Relaxed structures: Cu3Au(111) on NbC(001) (rock salt structure)

The metal film is strained to fit the substrate, and the learned potential PET-MAD placed it. DFT then relaxed the substrate's upper half and the film's two nearest planes, with the rest of the film rigid.

The interface (20 Au, 48 C, 60 Cu and 48 Nb atoms), relaxed in r2SCAN+rVV10:
176
Lattice="6.3291 6.3291 0 -12.6581 6.3291 0 0 0 26.6579" pbc="T T F"
C -3.165 3.163 5.5
C -0.001 3.163 5.5
C 3.164 3.163 5.5
C -9.494 6.328 5.5
C -6.33 6.328 5.5
C -3.165 6.328 5.5
C -0.001 6.328 5.5
C 3.164 6.328 5.5
C 6.328 6.328 5.5
C -6.33 9.492 5.5
C -3.165 9.492 5.5
C -0.001 9.492 5.5
Nb -1.583 1.582 5.676
Nb 1.582 1.582 5.676
Nb -7.912 4.746 5.676
Nb -4.747 4.746 5.676
Nb -1.583 4.746 5.676
Nb 1.582 4.746 5.676
Nb 4.746 4.746 5.676
Nb -7.912 7.911 5.676
Nb -4.747 7.911 5.676
Nb -1.583 7.911 5.676
Nb 1.582 7.911 5.676
Nb -4.747 11.075 5.676
Nb 0 0 7.774
C -1.582 1.582 7.774
C 1.582 1.582 7.774
Nb -6.329 3.164 7.774
Nb -3.165 3.164 7.774
Nb 0 3.164 7.774
Nb 3.165 3.164 7.774
C -7.911 4.747 7.774
C -4.747 4.747 7.774
C -1.582 4.747 7.774
C 1.582 4.747 7.774
C 4.747 4.747 7.774
Nb -9.494 6.329 7.774
Nb -6.329 6.329 7.774
Nb -3.165 6.329 7.774
Nb 0 6.329 7.774
Nb 3.165 6.329 7.774
C -7.911 7.911 7.774
C -4.747 7.911 7.774
C -1.582 7.911 7.774
C 1.582 7.911 7.774
Nb -6.329 9.494 7.774
Nb -3.164 9.494 7.774
C -4.747 11.076 7.774
Nb -4.752 7.91 9.946
Nb -1.588 1.577 9.973
C -6.331 3.165 10.046
C -0.006 3.164 10.024
Nb -4.732 4.729 9.978
Nb 1.582 4.74 9.974
Nb -7.911 4.753 9.967
Nb -1.602 4.756 9.957
C -9.497 6.332 10.046
C -6.326 6.33 10.037
C 3.161 6.326 10.024
Nb -11.068 7.909 9.985
Nb -7.925 7.924 9.979
Nb -1.567 7.899 9.967
Nb 1.577 7.924 9.986
C -3.162 9.493 10.018
Nb -7.908 11.059 9.957
Nb -4.756 11.089 9.967
C 0.001 0.001 10.053
C -3.165 3.161 10.06
C 3.163 3.161 10.061
C -3.168 6.331 10.051
C 0.004 6.328 10.053
C -6.33 9.494 10.05
Nb -0.01 3.168 12.131
Nb -6.324 6.335 12.139
Nb 3.169 6.321 12.132
Nb -3.166 9.492 12.108
Nb -0.011 0.004 12.197
C -1.584 1.573 12.214
Nb -6.346 3.173 12.181
Nb -3.161 3.156 12.215
Nb 3.156 3.168 12.215
C -1.588 4.745 12.236
C 1.573 4.746 12.214
C -7.906 4.753 12.219
Nb -9.488 6.311 12.181
Nb -3.154 6.338 12.19
Nb 0.003 6.318 12.196
C -4.745 7.914 12.177
Nb -6.32 9.505 12.19
C -7.915 11.07 12.237
C 1.558 1.595 12.288
C -4.747 4.758 12.274
C -7.899 7.912 12.275
C -1.602 7.927 12.296
C 1.594 7.889 12.288
C -4.732 11.058 12.295
Cu -1.605 1.532 14.248
Cu 1.531 4.728 14.247
Cu -7.896 4.764 14.231
Cu 1.016 2.016 14.338
Cu -5.006 5.139 14.259
Cu 2.016 7.349 14.338
Cu -7.522 7.653 14.261
Cu -2.093 8.329 14.325
Cu -4.332 10.566 14.322
Au -4.796 7.865 14.467
Au -1.022 4.108 14.626
Au 4.107 5.308 14.626
Cu -2.782 6.037 14.916
Au -9.783 6.604 14.914
Cu -0.379 6.629 14.879
Au 0.274 9.207 14.914
Cu -6.624 9.878 14.914
Cu -6.031 12.282 14.88
Cu -3.428 3.234 14.964
Cu -9.43 9.233 14.964
Au -2.698 9.964 16.462
Cu 0.634 3.625 16.58
Cu -5.876 6.788 16.628
Cu 3.622 6.965 16.582
Au -0.183 1.183 16.779
Au -4.02 4.911 16.835
Au 1.179 6.151 16.778
Cu -3.393 7.483 16.803
Au -7.751 8.643 16.834
Cu -5.179 9.272 16.802
Cu -4.623 2.346 16.939
Cu -1.96 3.072 16.889
Cu -6.549 4.321 16.88
Cu 3.068 4.373 16.89
Cu -1.387 5.49 16.901
Cu -8.342 6.114 16.879
Cu -10.315 8.036 16.941
Cu -0.87 8.057 16.881
Cu -7.172 11.274 16.901
Cu -4.604 11.794 16.882
Au -3.133 1.934 18.96
Cu -0.601 2.566 18.96
Au 1.931 3.199 18.96
Cu -5.031 3.832 18.96
Cu -2.5 4.465 18.96
Cu -9.462 5.098 18.96
Cu 0.032 5.098 18.96
Au -6.93 5.731 18.96
Cu 2.564 5.731 18.96
Cu -4.398 6.364 18.96
Cu 5.095 6.364 18.96
Cu -11.36 6.997 18.96
Au -1.867 6.997 18.96
Cu -8.829 7.63 18.96
Cu 0.665 7.63 18.96
Cu -6.297 8.263 18.96
Cu -3.765 8.896 18.96
Cu -1.234 9.528 18.96
Cu -8.196 10.161 18.96
Au -5.664 10.794 18.96
Cu -1.656 1.512 21.105
Cu 0.876 2.144 21.105
Cu -3.555 3.41 21.105
Au -1.023 4.043 21.105
Cu -7.985 4.676 21.105
Cu 1.509 4.676 21.105
Cu -5.453 5.309 21.105
Au 4.04 5.309 21.105
Cu -2.922 5.942 21.105
Au -9.884 6.575 21.105
Cu -0.39 6.575 21.105
Cu -7.352 7.208 21.105
Cu 2.142 7.208 21.105
Au -4.82 7.841 21.105
Cu -2.289 8.474 21.105
Cu -9.251 9.106 21.105
Au 0.243 9.107 21.105
Cu -6.719 9.739 21.105
Cu -4.188 10.372 21.105
Cu -6.086 12.271 21.105

The substrate's slab alone (48 C and 48 Nb atoms), relaxed in r2SCAN+rVV10:
96
Lattice="6.3291 6.3291 0 -12.6581 6.3291 0 0 0 26.6579" pbc="T T F"
C -3.165 3.163 5.5
C -0.001 3.163 5.5
C 3.164 3.163 5.5
C -9.494 6.328 5.5
C -6.33 6.328 5.5
C -3.165 6.328 5.5
C -0.001 6.328 5.5
C 3.164 6.328 5.5
C 6.328 6.328 5.5
C -6.33 9.492 5.5
C -3.165 9.492 5.5
C -0.001 9.492 5.5
Nb -1.583 1.582 5.676
Nb 1.582 1.582 5.676
Nb -7.912 4.746 5.676
Nb -4.747 4.746 5.676
Nb -1.583 4.746 5.676
Nb 1.582 4.746 5.676
Nb 4.746 4.746 5.676
Nb -7.912 7.911 5.676
Nb -4.747 7.911 5.676
Nb -1.583 7.911 5.676
Nb 1.582 7.911 5.676
Nb -4.747 11.075 5.676
Nb 0 0 7.774
C -1.582 1.582 7.774
C 1.582 1.582 7.774
Nb -6.329 3.164 7.774
Nb -3.165 3.164 7.774
Nb 0 3.164 7.774
Nb 3.165 3.164 7.774
C -7.911 4.747 7.774
C -4.747 4.747 7.774
C -1.582 4.747 7.774
C 1.582 4.747 7.774
C 4.747 4.747 7.774
Nb -9.494 6.329 7.774
Nb -6.329 6.329 7.774
Nb -3.165 6.329 7.774
Nb 0 6.329 7.774
Nb 3.165 6.329 7.774
C -7.911 7.911 7.774
C -4.747 7.911 7.774
C -1.582 7.911 7.774
C 1.582 7.911 7.774
Nb -6.329 9.494 7.774
Nb -3.164 9.494 7.774
C -4.747 11.076 7.774
Nb -1.583 1.581 9.935
Nb 1.581 1.581 9.935
Nb -7.912 4.745 9.935
Nb -4.748 4.745 9.935
Nb -1.583 4.745 9.935
Nb 1.582 4.745 9.935
Nb 4.746 4.745 9.935
Nb -7.912 7.91 9.935
Nb -4.748 7.91 9.935
Nb -1.583 7.91 9.935
Nb 1.581 7.91 9.935
Nb -4.748 11.075 9.935
C -3.165 3.163 10.056
C -0.001 3.163 10.056
C 3.164 3.163 10.056
C -9.494 6.328 10.056
C -6.33 6.328 10.056
C -3.165 6.328 10.056
C -0.001 6.328 10.056
C 3.164 6.328 10.056
C 6.328 6.328 10.056
C -6.33 9.492 10.056
C -3.165 9.492 10.056
C -0.001 9.492 10.056
Nb -3.165 3.163 12.104
Nb -0.001 3.163 12.104
Nb 3.164 3.163 12.104
Nb -9.494 6.328 12.104
Nb -6.33 6.328 12.104
Nb -3.165 6.328 12.104
Nb -0.001 6.328 12.104
Nb 3.164 6.328 12.104
Nb 6.328 6.328 12.104
Nb -6.33 9.492 12.104
Nb -3.165 9.492 12.104
Nb -0.001 9.492 12.104
C -1.583 1.581 12.274
C 1.581 1.581 12.274
C -7.912 4.745 12.274
C -4.748 4.745 12.274
C -1.583 4.745 12.274
C 1.581 4.745 12.274
C 4.746 4.746 12.274
C -7.912 7.91 12.274
C -4.748 7.91 12.274
C -1.583 7.91 12.274
C 1.581 7.91 12.274
C -4.748 11.075 12.274

The strained film alone (20 Au and 60 Cu atoms), relaxed in r2SCAN+rVV10:
80
Lattice="6.3291 6.3291 0 -12.6581 6.3291 0 0 0 26.6579" pbc="T T F"
Au -1.458 3.663 14.44
Au 3.605 4.928 14.44
Au -10.319 6.194 14.44
Au -5.256 7.46 14.44
Au -0.192 8.726 14.44
Cu -2.149 1.148 14.53
Cu 0.465 1.788 14.534
Cu -3.973 2.972 14.528
Cu 1.09 4.238 14.528
Cu -8.395 4.32 14.534
Cu -5.946 4.946 14.53
Cu -3.332 5.585 14.534
Cu -0.883 6.211 14.53
Cu -7.771 6.77 14.528
Cu 1.731 6.851 14.534
Cu -2.707 8.035 14.528
Cu -9.744 8.743 14.53
Cu -7.129 9.383 14.534
Cu -4.68 10.009 14.53
Cu -6.505 11.833 14.528
Au -0.642 0.683 16.632
Cu -2.534 2.589 16.625
Cu -0.012 3.216 16.628
Cu -6.968 3.842 16.63
Cu 2.529 3.854 16.625
Au -4.439 4.48 16.632
Cu -1.905 5.107 16.63
Cu -8.873 5.747 16.628
Au 0.624 5.746 16.632
Cu -6.331 6.386 16.625
Cu 3.159 6.373 16.63
Cu -3.809 7.013 16.628
Cu -10.765 7.639 16.63
Cu -1.268 7.652 16.625
Au -8.237 8.278 16.632
Cu 1.254 8.279 16.628
Cu -5.702 8.905 16.63
Au -3.174 9.544 16.632
Cu -7.607 10.81 16.628
Cu -5.065 11.449 16.625
Cu -1.071 2.152 18.758
Au 1.46 2.785 18.758
Cu -5.502 3.418 18.758
Cu -2.97 4.051 18.758
Cu -0.438 4.684 18.758
Au -7.4 5.317 18.758
Cu 2.093 5.317 18.758
Cu -4.869 5.95 18.758
Cu 4.625 5.95 18.758
Cu -11.831 6.583 18.758
Au -2.337 6.583 18.758
Cu -9.299 7.216 18.758
Cu 0.194 7.216 18.758
Cu -6.768 7.849 18.758
Au 2.726 7.849 18.758
Cu -4.236 8.482 18.758
Cu -1.704 9.114 18.758
Cu -8.666 9.747 18.758
Au -6.135 10.38 18.758
Cu -3.603 11.013 18.758
Cu -2.126 1.098 20.903
Cu 0.405 1.73 20.903
Cu -4.025 2.996 20.903
Au -1.493 3.629 20.903
Cu -8.455 4.262 20.903
Cu 1.038 4.262 20.903
Cu -5.924 4.895 20.903
Au 3.57 4.895 20.903
Cu -3.392 5.528 20.903
Au -10.354 6.161 20.903
Cu -0.86 6.161 20.903
Cu -7.822 6.794 20.903
Cu 1.671 6.794 20.903
Au -5.291 7.427 20.903
Cu -2.759 8.059 20.903
Cu -9.721 8.692 20.903
Au -0.227 8.692 20.903
Cu -7.189 9.325 20.903
Cu -4.658 9.958 20.903
Cu -6.557 11.857 20.903
